Relaxed structures: I41/amd Mo2N(001) on Fm-3m PbS(100)

1 cell of Mo2N(001) on 1 of PbS(100), with [010] along [011]; the film is strained by −1.2% and −1.2% in the plane and +2.9% along its normal. The learned potential PET-MAD placed the film on the substrate, for up to three pairs of terminations. DFT then relaxed up to 6 Å on each side of the interface, with the rest of the substrate held and the rest of the film rigid, and the same atoms of each slab alone.

The strained slab of I41/amd Mo2N(001) alone (12 Mo and 6 N atoms), relaxed in r2SCAN+rVV10:
18
Lattice="4.2033 0 0 0 4.2033 0 0 0 24" pbc="T T F"
N 2.086 4.099 6.689
Mo 2.08 1.997 7.002
Mo 4.186 4.099 7.076
Mo 4.186 1.997 8.724
Mo 2.086 4.097 8.878
N 2.085 1.995 9.033
N 4.186 1.995 10.868
Mo 4.185 4.097 11.008
Mo 2.084 1.993 11.15
Mo 2.087 4.096 12.868
Mo 4.182 1.997 12.96
N 4.188 4.096 13.123
N 2.082 4.093 14.972
Mo 2.088 1.992 15.104
Mo 4.188 4.092 15.241
Mo 4.192 2.002 16.954
Mo 2.08 4.096 16.982
N 2.091 1.99 17.298
